Relaxed structures from a DFT study of the reaction SiH4(g) → SiH3* + H* (dissociative adsorption) at the two atoms of one dimer (bare Si and bare Si) on clean Si(001)-2×1

They can include metastable forms and reference structures, such as a clean host or a free molecule. Learned potentials proposed many of the starting structures, and made any amorphous part.

A slab (H36Si113), relaxed in r2SCAN+rVV10 with the first 64 atoms held:
149
Lattice="15.3748 0 0 0 15.3748 0 0 0 25" pbc="T T F"
H 1.922 0.789 6
H 5.766 0.789 6
H 9.609 0.789 6
H 13.453 0.789 6
H 1.922 3.055 6
H 5.766 3.055 6
H 9.609 3.055 6
H 13.453 3.055 6
H 1.922 4.633 6
H 5.766 4.633 6
H 9.609 4.633 6
H 13.453 4.633 6
H 1.922 6.899 6
H 5.766 6.899 6
H 9.609 6.899 6
H 13.453 6.899 6
H 1.922 8.476 6
H 5.766 8.476 6
H 9.609 8.476 6
H 13.453 8.476 6
H 1.922 10.742 6
H 5.766 10.742 6
H 9.609 10.742 6
H 13.453 10.742 6
H 1.922 12.32 6
H 5.766 12.32 6
H 9.609 12.32 6
H 13.453 12.32 6
H 1.922 14.586 6
H 5.766 14.586 6
H 9.609 14.586 6
H 13.453 14.586 6
Si 1.922 1.922 6.968
Si 5.766 1.922 6.968
Si 9.609 1.922 6.968
Si 13.453 1.922 6.968
Si 1.922 5.766 6.968
Si 5.766 5.766 6.968
Si 9.609 5.766 6.968
Si 13.453 5.766 6.968
Si 1.922 9.609 6.968
Si 5.766 9.609 6.968
Si 9.609 9.609 6.968
Si 13.453 9.609 6.968
Si 1.922 13.453 6.968
Si 5.766 13.453 6.968
Si 9.609 13.453 6.968
Si 13.453 13.453 6.968
Si 0 1.922 8.327
Si 3.844 1.922 8.327
Si 7.687 1.922 8.327
Si 11.531 1.922 8.327
Si 0 5.766 8.327
Si 3.844 5.766 8.327
Si 7.687 5.766 8.327
Si 11.531 5.766 8.327
Si 0 9.609 8.327
Si 3.844 9.609 8.327
Si 7.687 9.609 8.327
Si 11.531 9.609 8.327
Si 0 13.453 8.327
Si 3.844 13.453 8.327
Si 7.687 13.453 8.327
Si 11.531 13.453 8.327
Si 3.861 0 9.685
Si 7.627 0 9.683
Si 11.549 0 9.685
Si 15.31 0 9.683
Si 3.908 3.844 9.682
Si 7.672 3.842 9.682
Si 11.593 3.844 9.685
Si 15.356 3.844 9.688
Si 3.861 7.687 9.684
Si 7.622 7.687 9.678
Si 11.547 7.687 9.684
Si 15.31 7.687 9.681
Si 3.908 11.531 9.682
Si 7.672 11.533 9.682
Si 11.593 11.53 9.685
Si 15.357 11.531 9.688
Si 1.891 0 10.94
Si 9.582 0 10.943
Si 1.953 3.845 10.942
Si 9.636 3.844 10.943
Si 1.89 7.687 10.937
Si 9.575 7.688 10.934
Si 1.953 11.53 10.942
Si 9.636 11.532 10.943
Si 5.74 0 11.141
Si 13.425 0 11.145
Si 5.797 3.843 11.137
Si 13.48 3.845 11.147
Si 5.738 7.687 11.138
Si 13.425 7.687 11.14
Si 5.797 11.532 11.137
Si 13.48 11.53 11.147
Si 1.925 1.922 12.268
Si 9.612 1.922 12.27
Si 1.924 5.769 12.269
Si 9.603 5.767 12.258
Si 1.924 9.605 12.269
Si 9.604 9.609 12.258
Si 1.925 13.453 12.269
Si 9.612 13.454 12.271
Si 5.772 1.923 12.548
Si 5.779 5.763 12.542
Si 5.78 9.611 12.543
Si 5.772 13.452 12.547
Si 13.452 1.921 12.556
Si 13.448 5.771 12.555
Si 13.449 9.604 12.555
Si 13.452 13.453 12.556
Si 0.109 1.812 13.806
Si 7.798 1.818 13.804
Si 3.744 2.03 13.8
Si 11.424 2.031 13.811
Si 3.753 5.655 13.792
Si 11.399 5.676 13.776
Si 0.108 5.874 13.806
Si 7.799 5.887 13.804
Si 0.109 9.499 13.806
Si 7.799 9.487 13.804
Si 3.753 9.722 13.792
Si 11.399 9.699 13.776
Si 3.745 13.346 13.8
Si 11.425 13.345 13.812
Si 0.109 13.56 13.806
Si 7.797 13.556 13.804
Si 2.866 0 14.539
Si 10.532 0.001 14.543
Si 0.995 3.842 14.535
Si 8.678 3.856 14.527
Si 2.892 7.688 14.525
Si 0.996 11.53 14.535
Si 8.678 11.518 14.527
Si 10.585 7.688 14.691
Si 10.901 3.865 15.244
Si 10.901 11.511 15.244
Si 0.642 -0.001 15.262
Si 8.308 0 15.262
Si 3.22 3.847 15.255
Si 0.671 7.686 15.257
Si 8.268 7.687 15.315
Si 3.221 11.529 15.256
H 13.263 6.443 16.252
H 13.262 8.932 16.257
H 11.198 7.686 16.394
Si 12.703 7.686 16.81
H 12.65 7.683 18.289

A slab (H36Si113), relaxed in r2SCAN+rVV10 with the first 64 atoms held:
149
Lattice="15.3748 0 0 0 15.3748 0 0 0 25" pbc="T T F"
H 1.922 0.789 6
H 5.766 0.789 6
H 9.609 0.789 6
H 13.453 0.789 6
H 1.922 3.055 6
H 5.766 3.055 6
H 9.609 3.055 6
H 13.453 3.055 6
H 1.922 4.633 6
H 5.766 4.633 6
H 9.609 4.633 6
H 13.453 4.633 6
H 1.922 6.899 6
H 5.766 6.899 6
H 9.609 6.899 6
H 13.453 6.899 6
H 1.922 8.476 6
H 5.766 8.476 6
H 9.609 8.476 6
H 13.453 8.476 6
H 1.922 10.742 6
H 5.766 10.742 6
H 9.609 10.742 6
H 13.453 10.742 6
H 1.922 12.32 6
H 5.766 12.32 6
H 9.609 12.32 6
H 13.453 12.32 6
H 1.922 14.586 6
H 5.766 14.586 6
H 9.609 14.586 6
H 13.453 14.586 6
Si 1.922 1.922 6.968
Si 5.766 1.922 6.968
Si 9.609 1.922 6.968
Si 13.453 1.922 6.968
Si 1.922 5.766 6.968
Si 5.766 5.766 6.968
Si 9.609 5.766 6.968
Si 13.453 5.766 6.968
Si 1.922 9.609 6.968
Si 5.766 9.609 6.968
Si 9.609 9.609 6.968
Si 13.453 9.609 6.968
Si 1.922 13.453 6.968
Si 5.766 13.453 6.968
Si 9.609 13.453 6.968
Si 13.453 13.453 6.968
Si 0 1.922 8.327
Si 3.844 1.922 8.327
Si 7.687 1.922 8.327
Si 11.531 1.922 8.327
Si 0 5.766 8.327
Si 3.844 5.766 8.327
Si 7.687 5.766 8.327
Si 11.531 5.766 8.327
Si 0 9.609 8.327
Si 3.844 9.609 8.327
Si 7.687 9.609 8.327
Si 11.531 9.609 8.327
Si 0 13.453 8.327
Si 3.844 13.453 8.327
Si 7.687 13.453 8.327
Si 11.531 13.453 8.327
Si 3.862 0 9.686
Si 7.626 0 9.684
Si 11.547 0 9.685
Si 15.31 0 9.681
Si 3.91 3.843 9.683
Si 7.67 3.842 9.685
Si 11.592 3.844 9.683
Si 15.359 3.844 9.685
Si 3.861 7.687 9.685
Si 7.622 7.687 9.68
Si 11.547 7.687 9.684
Si 15.31 7.687 9.681
Si 3.909 11.531 9.683
Si 7.67 11.532 9.685
Si 11.592 11.53 9.683
Si 15.359 11.531 9.685
Si 1.89 0 10.938
Si 9.58 0 10.945
Si 1.954 3.845 10.94
Si 9.637 3.844 10.943
Si 1.89 7.687 10.939
Si 9.576 7.687 10.936
Si 1.955 11.531 10.94
Si 9.637 11.531 10.942
Si 5.739 0 11.145
Si 13.424 0 11.14
Si 5.795 3.844 11.145
Si 13.481 3.845 11.139
Si 5.737 7.687 11.142
Si 13.425 7.687 11.138
Si 5.795 11.531 11.145
Si 13.481 11.53 11.139
Si 1.922 1.922 12.265
Si 9.612 1.922 12.271
Si 1.923 5.766 12.268
Si 9.608 5.766 12.261
Si 1.923 9.608 12.267
Si 9.608 9.609 12.26
Si 1.922 13.454 12.266
Si 9.612 13.452 12.272
Si 13.454 1.923 12.546
Si 13.451 5.767 12.547
Si 13.451 9.607 12.548
Si 13.453 13.451 12.546
Si 5.769 1.921 12.555
Si 5.774 5.767 12.552
Si 5.773 9.608 12.552
Si 5.769 13.454 12.555
Si 0.105 1.814 13.798
Si 7.8 1.818 13.809
Si 3.736 2.027 13.803
Si 11.431 2.033 13.804
Si 3.741 5.661 13.803
Si 11.41 5.666 13.776
Si 0.104 5.873 13.8
Si 7.803 5.884 13.806
Si 0.104 9.501 13.8
Si 7.803 9.489 13.805
Si 3.74 9.715 13.803
Si 11.41 9.709 13.776
Si 3.737 13.349 13.804
Si 11.431 13.342 13.805
Si 0.104 13.559 13.798
Si 7.799 13.556 13.81
Si 2.84 0.001 14.535
Si 10.557 0 14.539
Si 0.988 3.843 14.533
Si 8.684 3.853 14.529
Si 2.853 7.688 14.54
Si 0.989 11.53 14.533
Si 8.683 11.521 14.53
Si 10.61 7.688 14.67
Si 10.909 3.858 15.247
Si 10.908 11.516 15.247
Si 0.615 -0.001 15.262
Si 8.335 -0.001 15.257
Si 3.211 3.844 15.257
Si 0.625 7.687 15.261
Si 8.298 7.687 15.3
Si 3.211 11.532 15.258
H 11.53 7.696 16.215
Si 11.057 7.672 17.692
H 10.287 6.43 17.88
H 10.283 8.905 17.916
H 12.346 7.663 18.421

A slab (H36Si113), relaxed in r2SCAN+rVV10 with the first 64 atoms held:
149
Lattice="15.3748 0 0 0 15.3748 0 0 0 25" pbc="T T F"
H 1.922 0.789 6
H 5.766 0.789 6
H 9.609 0.789 6
H 13.453 0.789 6
H 1.922 3.055 6
H 5.766 3.055 6
H 9.609 3.055 6
H 13.453 3.055 6
H 1.922 4.633 6
H 5.766 4.633 6
H 9.609 4.633 6
H 13.453 4.633 6
H 1.922 6.899 6
H 5.766 6.899 6
H 9.609 6.899 6
H 13.453 6.899 6
H 1.922 8.476 6
H 5.766 8.476 6
H 9.609 8.476 6
H 13.453 8.476 6
H 1.922 10.742 6
H 5.766 10.742 6
H 9.609 10.742 6
H 13.453 10.742 6
H 1.922 12.32 6
H 5.766 12.32 6
H 9.609 12.32 6
H 13.453 12.32 6
H 1.922 14.586 6
H 5.766 14.586 6
H 9.609 14.586 6
H 13.453 14.586 6
Si 1.922 1.922 6.968
Si 5.766 1.922 6.968
Si 9.609 1.922 6.968
Si 13.453 1.922 6.968
Si 1.922 5.766 6.968
Si 5.766 5.766 6.968
Si 9.609 5.766 6.968
Si 13.453 5.766 6.968
Si 1.922 9.609 6.968
Si 5.766 9.609 6.968
Si 9.609 9.609 6.968
Si 13.453 9.609 6.968
Si 1.922 13.453 6.968
Si 5.766 13.453 6.968
Si 9.609 13.453 6.968
Si 13.453 13.453 6.968
Si 0 1.922 8.327
Si 3.844 1.922 8.327
Si 7.687 1.922 8.327
Si 11.531 1.922 8.327
Si 0 5.766 8.327
Si 3.844 5.766 8.327
Si 7.687 5.766 8.327
Si 11.531 5.766 8.327
Si 0 9.609 8.327
Si 3.844 9.609 8.327
Si 7.687 9.609 8.327
Si 11.531 9.609 8.327
Si 0 13.453 8.327
Si 3.844 13.453 8.327
Si 7.687 13.453 8.327
Si 11.531 13.453 8.327
Si 3.86 0 9.685
Si 7.626 0.001 9.683
Si 11.549 -0.001 9.685
Si 15.309 0 9.682
Si 3.908 3.844 9.681
Si 7.672 3.844 9.684
Si 11.597 3.844 9.68
Si 15.358 3.844 9.685
Si 3.86 7.687 9.685
Si 7.626 7.687 9.683
Si 11.548 7.689 9.685
Si 15.309 7.688 9.682
Si 3.908 11.531 9.682
Si 7.672 11.531 9.685
Si 11.593 11.531 9.684
Si 15.356 11.531 9.686
Si 1.889 0 10.94
Si 1.954 3.844 10.939
Si 9.643 3.844 10.936
Si 1.889 7.687 10.94
Si 9.582 7.688 10.944
Si 1.953 11.531 10.939
Si 9.638 11.532 10.945
Si 9.582 15.373 10.942
Si 5.738 0.001 11.14
Si 13.424 0 11.144
Si 5.794 3.844 11.139
Si 13.481 3.844 11.141
Si 5.738 7.686 11.141
Si 13.423 7.688 11.144
Si 5.795 11.532 11.141
Si 13.479 11.532 11.144
Si 1.921 1.922 12.267
Si 9.612 1.921 12.259
Si 1.921 5.765 12.267
Si 9.609 5.765 12.261
Si 1.921 9.609 12.266
Si 9.606 9.61 12.271
Si 1.92 13.453 12.266
Si 9.607 13.453 12.272
Si 5.767 1.923 12.547
Si 5.768 5.764 12.548
Si 5.766 9.609 12.548
Si 5.767 13.454 12.548
Si 13.446 1.923 12.552
Si 13.446 5.765 12.55
Si 13.449 9.61 12.554
Si 13.448 13.453 12.554
Si 0.103 1.815 13.802
Si 7.81 1.82 13.773
Si 3.739 2.03 13.8
Si 11.416 2.041 13.803
Si 11.417 5.65 13.803
Si 3.739 5.659 13.8
Si 0.103 5.87 13.802
Si 7.808 5.864 13.78
Si 0.105 9.503 13.803
Si 7.79 9.499 13.807
Si 3.738 9.717 13.799
Si 11.419 9.716 13.807
Si 3.738 13.347 13.799
Si 11.419 13.351 13.809
Si 0.105 13.557 13.804
Si 7.79 13.564 13.808
Si 2.854 0.001 14.533
Si 10.534 0.012 14.53
Si 0.99 3.843 14.539
Si 2.853 7.688 14.534
Si 10.535 7.681 14.526
Si 0.997 11.53 14.536
Si 8.668 11.531 14.544
Si 8.61 3.842 14.668
Si 8.312 7.673 15.249
Si 0.631 -0.001 15.258
Si 8.311 0.017 15.25
Si 3.217 3.845 15.26
Si 10.921 3.845 15.295
Si 0.629 7.686 15.258
Si 3.223 11.532 15.26
Si 10.893 11.533 15.261
H 7.691 3.801 16.219
Si 8.149 3.857 17.699
H 8.955 2.649 17.947
H 8.883 5.122 17.879
H 6.854 3.843 18.418
